Relaxed structures from a DFT study of these cases:
- tetrakis(dimethylamido)hafnium adsorbed on a full inhibitor layer of pyrrole (bound by pyrrole + OH* → C4H4N* + H2O; 3.3 per nm²) on amorphous HfO2 with 6.7 OH per nm²
- the reaction Hf(NMe2)4 → HfC8H24N4(H)* (in which the surface's O-H bond parts, with what it took from the surface in brackets; Hf(NMe2)4 = tetrakis(dimethylamido)hafnium) at a full inhibitor layer of pyrrole (bound by pyrrole + OH* → C4H4N* + H2O; 3.3 per nm²) on amorphous HfO2 with 6.7 OH per nm²
- the reaction O-H* + Hf(NMe2)4 → O-Hf(NMe2)3* + HNMe2 (Hf(NMe2)4 = tetrakis(dimethylamido)hafnium) at a full inhibitor layer of pyrrole (bound by pyrrole + OH* → C4H4N* + H2O; 3.3 per nm²) on amorphous HfO2 with 6.7 OH per nm²
- the reaction [C4H4N]* + Hf(NMe2)4 → NMe2* + [C4H4N]Hf(NMe2)3 (Hf(NMe2)4 = tetrakis(dimethylamido)hafnium) at a full inhibitor layer of pyrrole (bound by pyrrole + OH* → C4H4N* + H2O; 3.3 per nm²) on amorphous HfO2 with 6.7 OH per nm²
- tetrakis(dimethylamido)hafnium adsorbed on a full inhibitor layer of pyrrole (bound by pyrrole + OH* → C4H4N* + H2O; 3.3 per nm²), less one molecule per cell, on amorphous HfO2 with 6.7 OH per nm²
- the reaction Hf(NMe2)4 → HfC8H24N4(H)* (in which the surface's O-H bond parts, with what it took from the surface in brackets; Hf(NMe2)4 = tetrakis(dimethylamido)hafnium) at a full inhibitor layer of pyrrole (bound by pyrrole + OH* → C4H4N* + H2O; 3.3 per nm²), less one molecule per cell, on amorphous HfO2 with 6.7 OH per nm²
- the reaction O-H* + Hf(NMe2)4 → O-Hf(NMe2)3* + HNMe2 (Hf(NMe2)4 = tetrakis(dimethylamido)hafnium) at a full inhibitor layer of pyrrole (bound by pyrrole + OH* → C4H4N* + H2O; 3.3 per nm²), less one molecule per cell, on amorphous HfO2 with 6.7 OH per nm²
- the reaction [C4H4N]* + Hf(NMe2)4 → NMe2* + [C4H4N]Hf(NMe2)3 (Hf(NMe2)4 = tetrakis(dimethylamido)hafnium) at a full inhibitor layer of pyrrole (bound by pyrrole + OH* → C4H4N* + H2O; 3.3 per nm²), less one molecule per cell, on amorphous HfO2 with 6.7 OH per nm²

They can include metastable forms and reference structures, such as a clean host or a free molecule. Learned potentials proposed many of the starting structures, and made any amorphous part.

A slab (C24H50Hf29N8O59), relaxed in r2SCAN+rVV10 with the first 49 atoms held:
170
Lattice="11.0452 0 0 -0.3012 10.8186 0 0 0 32.5" pbc="T T F"
H 3.936 6.808 6
O 4.147 7.473 6.655
H 0.503 1.544 7.021
H 2.618 3.776 7.005
O 1.034 0.885 7.479
O 1.971 3.436 7.627
H 6.892 8.544 7.691
O 1.544 9.102 7.869
O 9.528 8.735 8.066
Hf 3.057 7.979 8.209
H 4.377 10.627 8.22
O 2.018 6.307 8.3
O 4.565 9.685 8.312
O 6.901 8.257 8.61
Hf -0.088 9.996 8.559
O 10.165 4.413 8.75
Hf 2.333 1.742 8.914
O 4.261 1.958 8.916
Hf 1.026 4.792 8.981
H 6.879 6.044 8.958
O 9.872 0.572 9.287
O 6.962 5.309 9.578
O 7.571 2.533 9.751
Hf 8.725 8.243 9.782
O 1.72 0.124 9.932
Hf 5.617 9.168 10.042
O 1.548 3.061 10.13
Hf 8.717 4.309 10.109
O 3.958 7.954 10.117
Hf 5.618 2.347 10.356
O 9.403 6.454 10.389
O 10.53 9.066 10.431
O 5.564 0.263 10.567
Hf 8.797 1.012 10.78
O 7.66 9.826 10.836
O 0.983 5.385 10.872
O 5.046 4.194 10.951
O 6.887 7.56 10.973
O 9.74 2.813 11.216
Hf 6.206 5.764 11.69
O 1.466 8.172 11.661
Hf 0.733 10.249 11.7
Hf -0.152 6.857 11.828
Hf 0.517 3.438 11.92
O 7.726 4.499 11.956
O 4.279 2.079 12.061
O 6.846 1.814 12.203
Hf 3.387 7.977 12.179
O 5.192 9.052 12.168
O 9.995 0.185 12.24
O 1.024 1.505 12.346
O 4.188 6.151 12.377
O 10.271 5.046 12.595
O 2.831 10.194 12.593
Hf 5.113 0.294 12.686
Hf 4.031 3.968 12.777
O 9.393 8.12 12.799
Hf 7.359 8.695 12.757
O 2.044 4.134 13.156
O 6.788 6.857 13.418
Hf 7.416 3.174 13.578
O 5.785 4.332 13.599
O 6.642 10.43 13.555
O 0.458 9.914 13.718
O 0.391 6.856 13.908
Hf 10.792 1.08 13.974
O -0.045 3.166 14.193
O 8.859 1.779 14.266
O 2.996 8.097 14.267
O 3.799 2.824 14.534
Hf 10.255 5.146 14.58
O 4.423 0.2 14.697
Hf 10.131 8.596 14.741
O 8.268 4.732 14.814
Hf 2.231 10.098 14.781
O 7.884 8.684 14.928
H 4.91 6.672 15.016
O 1.56 1.252 15.056
O 6.547 1.878 15.133
Hf 1.887 3.367 15.076
Hf 7.937 0.202 15.162
O 3.208 5.245 15.338
Hf 7.476 6.605 15.322
O 9.62 10.521 15.316
Hf 1.859 6.857 15.413
O 9.517 6.825 15.605
O 0.768 5.013 15.849
O 5.43 6.529 15.822
O 0.904 8.623 15.838
Hf 4.735 1.841 15.925
O 3.064 3.102 16.895
O 5.534 3.617 16.919
H 6.486 3.792 16.939
N 2.655 10.564 16.948
Hf 4.19 5.187 17.068
N 7.442 0.032 17.239
O 2.934 6.941 17.224
H 4.777 10.419 17.322
H 0.93 0.053 17.465
N 7.318 5.987 17.458
H 7.201 8.727 17.506
C 4.157 0.123 17.568
H 8.984 4.669 17.551
C 1.963 0.162 17.765
H 7.409 2.102 17.818
H 2.747 2.797 17.762
H 2.786 7.51 17.987
C 7.113 9.689 17.984
C 7.348 1.075 18.144
C 8.109 5.057 18.055
H 0.137 7.244 18.22
H 5.684 7.15 18.245
C 6.282 6.25 18.357
H 10.138 8.66 18.35
H 0.841 8.831 18.582
C 3.86 0.734 18.797
H 1.378 5.674 18.813
C -0.013 8.179 18.788
C 2.467 0.773 18.914
N 3.33 4.807 19.025
C 7.634 4.733 19.321
C 6.987 9.985 19.323
C 7.251 0.579 19.425
C 2.019 5.037 19.401
H 4.59 1.095 19.501
C 6.499 5.526 19.529
H 4.122 8.571 19.575
H 1.897 1.199 19.726
H 4.865 3.587 19.884
C 3.852 3.945 19.97
H 8.079 4.026 20.005
H 10.122 5.979 19.974
H 8.895 7.245 20.041
H 10.222 0.015 20.061
H 3.011 7.253 20.091
H 6.937 9.269 20.13
N -0.156 7.93 20.201
H 7.173 1.165 20.328
H 5.889 5.573 20.416
C 3.66 8.061 20.442
H 10.81 1.626 20.532
C 9.869 6.938 20.452
C 1.731 4.363 20.568
C 10.46 0.652 20.917
C 2.91 3.664 20.934
H 4.485 7.58 20.994
H 0.793 4.389 21.102
H 4.409 10.491 21.165
N 2.926 8.981 21.276
H 9.517 0.843 21.452
H 9.751 6.761 21.523
Hf 0.902 8.979 21.587
N 0.396 0.027 21.775
H 3.057 3.034 21.799
C 3.805 9.944 21.904
H 3.234 10.684 22.474
H 1.159 1.817 22.623
H 4.508 9.457 22.598
C 0.711 0.856 22.919
H 2.324 6.859 23.283
N 0.591 8.04 23.359
H 10.858 1.086 23.513
H 1.416 0.351 23.588
H 9.837 9.053 23.745
C 1.462 7.035 23.931
H 0.939 6.075 24.058
C 10.475 8.283 24.188
H 9.867 7.373 24.312
H 1.837 7.334 24.922
H 10.757 8.621 25.197

A slab (C24H50Hf29N8O59), relaxed in r2SCAN+rVV10 with the first 49 atoms held:
170
Lattice="11.0452 0 0 -0.3012 10.8186 0 0 0 32.5" pbc="T T F"
H 3.936 6.808 6
O 4.147 7.473 6.655
H 0.503 1.544 7.021
H 2.618 3.776 7.005
O 1.034 0.885 7.479
O 1.971 3.436 7.627
H 6.892 8.544 7.691
O 1.544 9.102 7.869
O 9.528 8.735 8.066
Hf 3.057 7.979 8.209
H 4.377 10.627 8.22
O 2.018 6.307 8.3
O 4.565 9.685 8.312
O 6.901 8.257 8.61
Hf -0.088 9.996 8.559
O 10.165 4.413 8.75
Hf 2.333 1.742 8.914
O 4.261 1.958 8.916
Hf 1.026 4.792 8.981
H 6.879 6.044 8.958
O 9.872 0.572 9.287
O 6.962 5.309 9.578
O 7.571 2.533 9.751
Hf 8.725 8.243 9.782
O 1.72 0.124 9.932
Hf 5.617 9.168 10.042
O 1.548 3.061 10.13
Hf 8.717 4.309 10.109
O 3.958 7.954 10.117
Hf 5.618 2.347 10.356
O 9.403 6.454 10.389
O 10.53 9.066 10.431
O 5.564 0.263 10.567
Hf 8.797 1.012 10.78
O 7.66 9.826 10.836
O 0.983 5.385 10.872
O 5.046 4.194 10.951
O 6.887 7.56 10.973
O 9.74 2.813 11.216
Hf 6.206 5.764 11.69
O 1.466 8.172 11.661
Hf 0.733 10.249 11.7
Hf -0.152 6.857 11.828
Hf 0.517 3.438 11.92
O 7.726 4.499 11.956
O 4.279 2.079 12.061
O 6.846 1.814 12.203
Hf 3.387 7.977 12.179
O 5.192 9.052 12.168
O 9.995 0.185 12.241
O 1.024 1.504 12.346
O 4.187 6.151 12.374
O 10.271 5.045 12.593
O 2.83 10.194 12.595
Hf 5.11 0.294 12.688
Hf 4.031 3.969 12.779
O 9.394 8.121 12.798
Hf 7.359 8.695 12.756
O 2.044 4.132 13.155
O 6.788 6.857 13.416
Hf 7.415 3.173 13.577
O 5.785 4.333 13.601
O 6.64 10.43 13.554
O 0.459 9.915 13.719
O 0.391 6.856 13.906
Hf 10.793 1.081 13.975
O -0.044 3.166 14.193
O 8.858 1.78 14.267
O 2.998 8.097 14.268
O 3.798 2.822 14.534
Hf 10.257 5.146 14.578
O 4.421 0.199 14.701
Hf 10.131 8.597 14.739
O 8.27 4.731 14.809
Hf 2.23 10.096 14.785
O 7.886 8.683 14.925
H 4.908 6.719 15.023
O 1.561 1.252 15.059
O 6.544 1.876 15.133
Hf 1.888 3.368 15.077
Hf 7.935 0.202 15.161
O 3.214 5.248 15.325
Hf 7.48 6.603 15.317
O 9.618 10.522 15.316
Hf 1.859 6.855 15.412
O 9.517 6.824 15.601
O 0.771 5.012 15.847
O 5.431 6.556 15.824
O 0.904 8.623 15.837
Hf 4.732 1.842 15.927
O 3.065 3.116 16.899
O 5.536 3.617 16.91
H 6.489 3.785 16.938
N 2.652 10.559 16.959
Hf 4.202 5.199 17.054
N 7.428 0.025 17.234
O 2.928 6.932 17.219
H 4.772 10.422 17.335
N 7.326 5.958 17.441
H 0.924 0.042 17.475
H 8.95 4.587 17.513
H 7.195 8.718 17.475
C 4.151 0.125 17.58
C 1.957 0.158 17.774
H 7.401 2.088 17.836
H 2.756 2.809 17.768
C 8.091 4.999 18.026
H 2.775 7.463 18.008
C 7.115 9.674 17.966
C 7.352 1.057 18.152
H 0.021 7.14 18.179
H 5.725 7.158 18.242
C 6.306 6.248 18.349
H 9.953 8.498 18.35
H 0.647 8.762 18.531
C 3.852 0.739 18.806
C -0.162 8.063 18.758
C 2.459 0.78 18.917
N 3.385 4.849 19.029
H 1.461 5.803 18.972
C 7.613 4.681 19.292
H 2.837 8.837 19.312
C 7.021 9.955 19.311
C 7.285 0.547 19.429
H 4.578 1.08 19.526
C 2.111 5.119 19.494
C 6.508 5.511 19.515
H 1.884 1.203 19.726
H 4.92 3.542 19.753
C 3.926 3.931 19.909
H 3.86 7.47 19.876
H 8.04 3.956 19.969
H 10.049 5.834 19.969
H 8.802 7.081 20.041
H 4.398 9.157 20.041
C 3.52 8.497 20.104
H 6.998 9.23 20.111
N 10.782 7.804 20.172
H 7.231 1.121 20.342
H 10.657 1.288 20.39
H 5.906 5.572 20.407
C 9.785 6.793 20.441
H 9.61 10.496 20.362
C 1.864 4.406 20.647
C 3.034 3.65 20.917
C 10.385 0.416 21.011
H 0.951 4.428 21.223
N 2.871 8.566 21.389
H 9.675 6.625 21.516
Hf 0.833 8.739 21.609
H 9.626 0.768 21.729
H 3.211 2.987 21.749
N 0.189 10.669 21.679
H 1.438 1.72 21.953
H 4.213 7.225 22.333
C 1.155 0.822 22.52
C 3.798 8.241 22.451
H 4.649 8.94 22.474
H 1.418 6.271 22.76
H 2.068 0.402 22.957
H 0.511 1.152 23.35
N 0.355 7.971 23.415
H 3.304 8.285 23.425
C 0.838 6.62 23.625
H 0.012 5.908 23.774
H 10.314 9.497 24.338
H 1.498 6.551 24.503
C 10.651 8.479 24.539
H 9.764 7.862 24.746
H 0.212 8.492 25.457

A slab (C24H50Hf29N8O59), relaxed in r2SCAN+rVV10 with the first 49 atoms held:
170
Lattice="11.0452 0 0 -0.3012 10.8186 0 0 0 32.5" pbc="T T F"
H 3.936 6.808 6
O 4.147 7.473 6.655
H 0.503 1.544 7.021
H 2.618 3.776 7.005
O 1.034 0.885 7.479
O 1.971 3.436 7.627
H 6.892 8.544 7.691
O 1.544 9.102 7.869
O 9.528 8.735 8.066
Hf 3.057 7.979 8.209
H 4.377 10.627 8.22
O 2.018 6.307 8.3
O 4.565 9.685 8.312
O 6.901 8.257 8.61
Hf -0.088 9.996 8.559
O 10.165 4.413 8.75
Hf 2.333 1.742 8.914
O 4.261 1.958 8.916
Hf 1.026 4.792 8.981
H 6.879 6.044 8.958
O 9.872 0.572 9.287
O 6.962 5.309 9.578
O 7.571 2.533 9.751
Hf 8.725 8.243 9.782
O 1.72 0.124 9.932
Hf 5.617 9.168 10.042
O 1.548 3.061 10.13
Hf 8.717 4.309 10.109
O 3.958 7.954 10.117
Hf 5.618 2.347 10.356
O 9.403 6.454 10.389
O 10.53 9.066 10.431
O 5.564 0.263 10.567
Hf 8.797 1.012 10.78
O 7.66 9.826 10.836
O 0.983 5.385 10.872
O 5.046 4.194 10.951
O 6.887 7.56 10.973
O 9.74 2.813 11.216
Hf 6.206 5.764 11.69
O 1.466 8.172 11.661
Hf 0.733 10.249 11.7
Hf -0.152 6.857 11.828
Hf 0.517 3.438 11.92
O 7.726 4.499 11.956
O 4.279 2.079 12.061
O 6.846 1.814 12.203
Hf 3.387 7.977 12.179
O 5.192 9.052 12.168
O 9.995 0.186 12.241
O 1.024 1.505 12.346
O 4.187 6.151 12.375
O 10.27 5.046 12.594
O 2.831 10.194 12.593
Hf 5.113 0.295 12.686
Hf 4.031 3.968 12.777
O 9.392 8.12 12.798
Hf 7.359 8.696 12.757
O 2.043 4.134 13.156
O 6.788 6.858 13.418
Hf 7.416 3.174 13.578
O 5.785 4.333 13.598
O 6.641 10.43 13.555
O 0.458 9.914 13.718
O 0.39 6.856 13.907
Hf 10.793 1.081 13.975
O -0.045 3.166 14.194
O 8.859 1.78 14.265
O 2.994 8.098 14.266
O 3.799 2.826 14.534
Hf 10.255 5.146 14.58
O 4.422 0.203 14.697
Hf 10.13 8.597 14.741
O 8.266 4.732 14.815
Hf 2.232 10.097 14.779
O 7.885 8.685 14.928
H 4.909 6.683 15.018
O 1.562 1.253 15.056
O 6.548 1.879 15.132
Hf 1.887 3.368 15.077
Hf 7.938 0.203 15.162
O 3.207 5.247 15.338
Hf 7.476 6.607 15.322
O 9.62 10.522 15.316
Hf 1.857 6.857 15.413
O 9.517 6.824 15.604
O 0.767 5.014 15.849
O 5.43 6.537 15.823
O 0.9 8.621 15.84
Hf 4.735 1.843 15.926
O 3.066 3.107 16.897
O 5.536 3.624 16.911
H 6.488 3.798 16.924
N 2.654 10.549 16.947
Hf 4.192 5.193 17.066
N 7.441 0.031 17.238
O 2.935 6.949 17.22
H 4.775 10.421 17.322
H 0.926 0.03 17.459
N 7.319 5.996 17.46
H 7.202 8.726 17.502
C 4.152 0.121 17.565
H 8.992 4.686 17.554
C 1.958 0.149 17.759
H 7.383 2.1 17.82
H 2.748 2.798 17.762
H 2.795 7.528 17.976
C 7.098 9.687 17.979
C 7.317 1.072 18.141
C 8.113 5.068 18.057
H 5.678 7.149 18.248
H 0.062 7.219 18.269
C 6.279 6.251 18.357
H 10.06 8.636 18.355
H 0.762 8.816 18.581
C 3.85 0.742 18.787
H 1.385 5.696 18.818
C -0.091 8.17 18.808
C 2.457 0.775 18.901
N 3.335 4.822 19.023
C 7.634 4.735 19.319
C 6.938 9.98 19.316
C 7.193 0.573 19.419
C 2.022 5.048 19.398
H 4.575 1.112 19.491
C 6.496 5.522 19.527
H 4.034 8.655 19.579
H 1.884 1.2 19.711
H 10.236 0.045 19.919
H 4.861 3.578 19.863
C 3.848 3.937 19.952
H 8.08 4.026 20.001
H 10.044 6.006 20.093
H 2.906 7.333 20.054
H 8.816 7.273 20.085
H 6.87 9.262 20.12
N 10.809 7.966 20.228
H 7.087 1.156 20.321
H 10.81 1.673 20.344
H 5.882 5.563 20.412
C 3.568 8.12 20.428
C 1.725 4.346 20.545
C 9.787 6.987 20.518
C 10.443 0.717 20.757
C 2.899 3.635 20.902
H 4.385 7.607 20.962
H 0.783 4.362 21.073
H 9.478 0.931 21.242
H 4.314 10.542 21.214
N 2.843 9.019 21.293
H 9.659 6.864 21.596
Hf 0.822 9.059 21.58
N 0.339 0.127 21.681
H 3.039 2.982 21.751
C 3.724 9.967 21.941
H 1.028 1.955 22.506
H 3.154 10.683 22.543
H 4.437 9.462 22.612
C 0.588 0.994 22.813
H 10.705 1.222 23.362
N 0.507 8.26 23.417
H 1.274 0.522 23.524
H 9.626 9.102 23.473
H 2.357 7.319 23.692
C 10.284 8.475 24.084
C 1.41 7.46 24.215
H 9.759 7.527 24.277
H 0.988 6.466 24.426
H 10.413 8.979 25.054
H 1.621 7.934 25.186

A slab (C24H50Hf29N8O59), relaxed in r2SCAN+rVV10 with the first 49 atoms held:
170
Lattice="11.0452 0 0 -0.3012 10.8186 0 0 0 32.5" pbc="T T F"
H 3.936 6.808 6
O 4.147 7.473 6.655
H 0.503 1.544 7.021
H 2.618 3.776 7.005
O 1.034 0.885 7.479
O 1.971 3.436 7.627
H 6.892 8.544 7.691
O 1.544 9.102 7.869
O 9.528 8.735 8.066
Hf 3.057 7.979 8.209
H 4.377 10.627 8.22
O 2.018 6.307 8.3
O 4.565 9.685 8.312
O 6.901 8.257 8.61
Hf -0.088 9.996 8.559
O 10.165 4.413 8.75
Hf 2.333 1.742 8.914
O 4.261 1.958 8.916
Hf 1.026 4.792 8.981
H 6.879 6.044 8.958
O 9.872 0.572 9.287
O 6.962 5.309 9.578
O 7.571 2.533 9.751
Hf 8.725 8.243 9.782
O 1.72 0.124 9.932
Hf 5.617 9.168 10.042
O 1.548 3.061 10.13
Hf 8.717 4.309 10.109
O 3.958 7.954 10.117
Hf 5.618 2.347 10.356
O 9.403 6.454 10.389
O 10.53 9.066 10.431
O 5.564 0.263 10.567
Hf 8.797 1.012 10.78
O 7.66 9.826 10.836
O 0.983 5.385 10.872
O 5.046 4.194 10.951
O 6.887 7.56 10.973
O 9.74 2.813 11.216
Hf 6.206 5.764 11.69
O 1.466 8.172 11.661
Hf 0.733 10.249 11.7
Hf -0.152 6.857 11.828
Hf 0.517 3.438 11.92
O 7.726 4.499 11.956
O 4.279 2.079 12.061
O 6.846 1.814 12.203
Hf 3.387 7.977 12.179
O 5.192 9.052 12.168
O 9.971 0.198 12.257
O 1.005 1.505 12.364
O 4.177 6.146 12.363
O 10.277 5.024 12.608
O 2.795 10.171 12.585
Hf 5.161 0.316 12.668
Hf 3.995 3.969 12.782
O 9.4 8.127 12.792
Hf 7.376 8.721 12.756
O 2.02 4.128 13.191
O 6.851 6.853 13.392
Hf 7.343 3.177 13.617
O 5.748 4.372 13.614
O 6.637 10.436 13.6
O 0.435 9.891 13.706
O 0.382 6.86 13.895
Hf 10.784 1.067 13.992
O 8.82 1.793 14.29
O -0.035 3.128 14.328
O 3.089 8.064 14.257
O 4.391 0.267 14.559
O 3.76 2.817 14.558
Hf 10.254 5.11 14.582
Hf 10.136 8.591 14.735
Hf 2.249 10.121 14.72
O 8.254 4.706 14.841
H 4.794 7.302 14.941
O 7.894 8.676 14.908
O 1.6 1.137 15.058
O 6.415 1.9 15.126
Hf 7.898 0.289 15.213
Hf 1.924 3.343 15.226
Hf 7.479 6.634 15.281
O 9.572 10.512 15.29
O 3.282 5.203 15.445
Hf 1.896 6.837 15.361
O 9.506 6.803 15.593
O 5.38 6.978 15.649
O 0.817 5.072 15.799
O 0.961 8.61 15.818
Hf 4.514 1.766 15.981
H 5.149 9.56 16.171
O 5.309 3.645 16.832
H 6.27 3.558 16.779
N 3.311 10.497 16.809
Hf 4.538 5.585 16.943
H 10.897 1.428 17.045
O 2.749 2.714 17.046
H 8.125 2.698 16.992
C 4.46 9.707 16.99
O 2.841 6.886 17.23
H 6.655 8.203 17.236
N 7.589 0.649 17.348
H 10.767 3.314 17.406
N 6.819 6.062 17.431
H 0.012 10.592 17.391
C 7.94 1.935 17.739
H 10.065 4.922 17.681
H 1.373 5.02 17.688
C 7.16 7.394 17.735
C 10.894 0.669 17.83
H 2.831 7.684 17.787
C 2.576 10.347 17.958
H 1.973 0.085 18.089
H 9.862 0.406 18.059
C 10.674 4.131 18.124
C 4.423 9.117 18.229
H 7.482 4.229 18.298
C 7.559 5.301 18.31
H 4.938 1.812 18.54
N 0.951 4.632 18.527
H 6.971 9.694 18.485
C 7.268 10.721 18.499
H 5.156 8.461 18.67
C 8.069 7.429 18.769
C 3.206 9.51 18.841
N 0.541 1.121 19.016
H 10.166 3.736 19.001
H 0.292 6.596 18.982
C 8.12 1.982 19.106
N 4.342 5.408 19.111
C 8.301 6.093 19.149
Hf 1.948 2.589 19.168
H 8.505 8.314 19.205
H 5.543 3.664 19.318
C 0.778 5.745 19.474
H 5.051 0.363 19.559
C 7.882 0.679 19.591
C 4.833 1.433 19.568
H 8.366 2.847 19.703
H 3.424 7.248 19.727
H 0.512 9.953 19.701
C 5.146 4.528 19.811
H 2.874 9.284 19.843
H 8.934 5.749 19.95
H 1.745 6.045 19.865
C 0.418 0.103 20.047
C 4.055 6.428 20.008
N 3.537 1.716 20.121
H 5.634 1.91 20.144
H 0.162 5.407 20.303
H 10.107 10.762 20.306
H 7.888 0.355 20.621
H 0.956 0.39 20.95
H 10.296 2.31 20.899
N 1.167 3.153 20.998
C 5.357 4.967 21.095
C 4.656 6.193 21.22
C 3.561 1.267 21.5
H 2.962 4.141 21.5
H 3.839 0.202 21.557
C 10.896 2.943 21.552
H 10.351 3.893 21.71
C 1.963 3.962 21.902
H 5.939 4.464 21.853
H 2.593 1.399 21.976
H 4.312 1.823 22.085
H 1.502 4.942 22.1
H 4.583 6.818 22.097
H 10.95 2.462 22.543
H 2.083 3.469 22.879

A slab (C22H43Hf29N7O59), relaxed in r2SCAN+rVV10 with the first 49 atoms held:
160
Lattice="11.0452 0 0 -0.3012 10.8186 0 0 0 32.5" pbc="T T F"
H 3.936 6.808 6
O 4.147 7.473 6.655
H 0.503 1.544 7.021
H 2.618 3.776 7.005
O 1.034 0.885 7.479
O 1.971 3.436 7.627
H 6.892 8.544 7.691
O 1.544 9.102 7.869
O 9.528 8.735 8.066
Hf 3.057 7.979 8.209
H 4.377 10.627 8.22
O 2.018 6.307 8.3
O 4.565 9.685 8.312
O 6.901 8.257 8.61
Hf -0.088 9.996 8.559
O 10.165 4.413 8.75
Hf 2.333 1.742 8.914
O 4.261 1.958 8.916
Hf 1.026 4.792 8.981
H 6.879 6.044 8.958
O 9.872 0.572 9.287
O 6.962 5.309 9.578
O 7.571 2.533 9.751
Hf 8.725 8.243 9.782
O 1.72 0.124 9.932
Hf 5.617 9.168 10.042
O 1.548 3.061 10.13
Hf 8.717 4.309 10.109
O 3.958 7.954 10.117
Hf 5.618 2.347 10.356
O 9.403 6.454 10.389
O 10.53 9.066 10.431
O 5.564 0.263 10.567
Hf 8.797 1.012 10.78
O 7.66 9.826 10.836
O 0.983 5.385 10.872
O 5.046 4.194 10.951
O 6.887 7.56 10.973
O 9.74 2.813 11.216
Hf 6.206 5.764 11.69
O 1.466 8.172 11.661
Hf 0.733 10.249 11.7
Hf -0.152 6.857 11.828
Hf 0.517 3.438 11.92
O 7.726 4.499 11.956
O 4.279 2.079 12.061
O 6.846 1.814 12.203
Hf 3.387 7.977 12.179
O 5.192 9.052 12.168
O 9.967 0.193 12.261
O 1.006 1.5 12.36
O 4.186 6.147 12.356
O 10.281 5.037 12.605
O 2.802 10.185 12.591
Hf 5.136 0.304 12.674
Hf 7.38 8.72 12.743
Hf 4.008 3.975 12.793
O 9.407 8.123 12.801
O 2.029 4.132 13.166
O 6.831 6.858 13.391
Hf 7.373 3.17 13.6
O 5.759 4.347 13.65
O 6.65 10.437 13.551
O 0.444 9.9 13.709
O 0.397 6.856 13.905
Hf 10.779 1.076 13.993
O 8.827 1.801 14.298
O -0.042 3.147 14.26
O 3.082 8.082 14.262
O 3.744 2.755 14.518
O 4.437 0.157 14.623
Hf 10.271 5.13 14.585
Hf 10.153 8.601 14.741
O 8.274 4.742 14.752
Hf 2.236 10.1 14.751
O 7.905 8.695 14.907
O 1.58 1.17 15.066
Hf 7.902 0.244 15.18
O 6.441 1.842 15.18
Hf 1.898 3.337 15.16
H 4.861 7.557 15.151
O 3.331 5.229 15.292
Hf 7.493 6.649 15.262
O 9.601 10.518 15.311
Hf 1.916 6.821 15.374
O 9.512 6.826 15.609
O 0.832 5.038 15.828
O 5.46 7.103 15.773
O 0.983 8.611 15.814
Hf 4.492 1.732 15.957
H 6.237 3.513 16.478
O 5.304 3.553 16.724
Hf 4.576 5.507 16.805
H 4.968 9.716 16.873
N 3.039 10.699 16.895
O 2.771 2.939 17.005
H 10.433 1.493 17.092
H 8.05 3.874 17.088
O 3.028 6.925 17.132
N 6.93 5.71 17.229
N 7.497 0.14 17.288
H 10.56 3.27 17.269
C 4.05 9.885 17.417
H 1.416 0.423 17.64
H 0.411 6.419 17.628
H 8.159 9.075 17.604
C 7.828 4.747 17.683
H 3.099 7.736 17.674
H 6.6 2.014 17.83
C 10.412 2.329 17.816
C 2.009 10.673 17.826
H 6.331 7.602 18.106
C 7.647 9.911 18.056
C 6.924 1.042 18.165
H 9.391 2.354 18.23
C 6.95 6.722 18.207
C 3.666 9.39 18.642
C 0.457 6.434 18.715
N 0.36 2.176 18.853
Hf 1.955 3.458 18.869
N 4.188 5.09 18.921
C 8.373 5.12 18.878
C 2.347 9.87 18.884
H 1.137 7.247 19.017
H 5.72 3.594 19.103
H 10.501 6.72 19.061
H 10.92 0.143 19.225
H 3.979 1.529 19.221
N 0.827 5.143 19.237
C 7.809 6.376 19.217
H 4.274 8.786 19.3
H 9.107 4.554 19.428
C 7.365 10.135 19.387
C 7.017 0.57 19.456
C 5.177 4.378 19.6
H 2.929 6.705 19.581
H 1.733 9.664 19.746
C 0 1.103 19.752
C 3.72 6.028 19.845
H 7.997 6.954 20.108
H 10.082 1.303 20.248
H 7.615 9.486 20.212
H 6.677 1.074 20.346
C 3.811 1.693 20.293
H 0.769 0.979 20.516
N 2.804 2.705 20.542
C 0.443 5.04 20.635
H 3.526 0.72 20.715
H 4.77 1.992 20.732
H 10.459 5.393 20.792
C 5.324 4.848 20.875
H 0.462 3.996 20.972
C 4.386 5.901 21.036
H 1.095 5.626 21.304
H 6.026 4.479 21.608
H 4.213 6.491 21.923
C 2.69 2.907 21.969
H 2.04 3.743 22.213
H 3.676 3.123 22.403
H 2.303 2.005 22.468
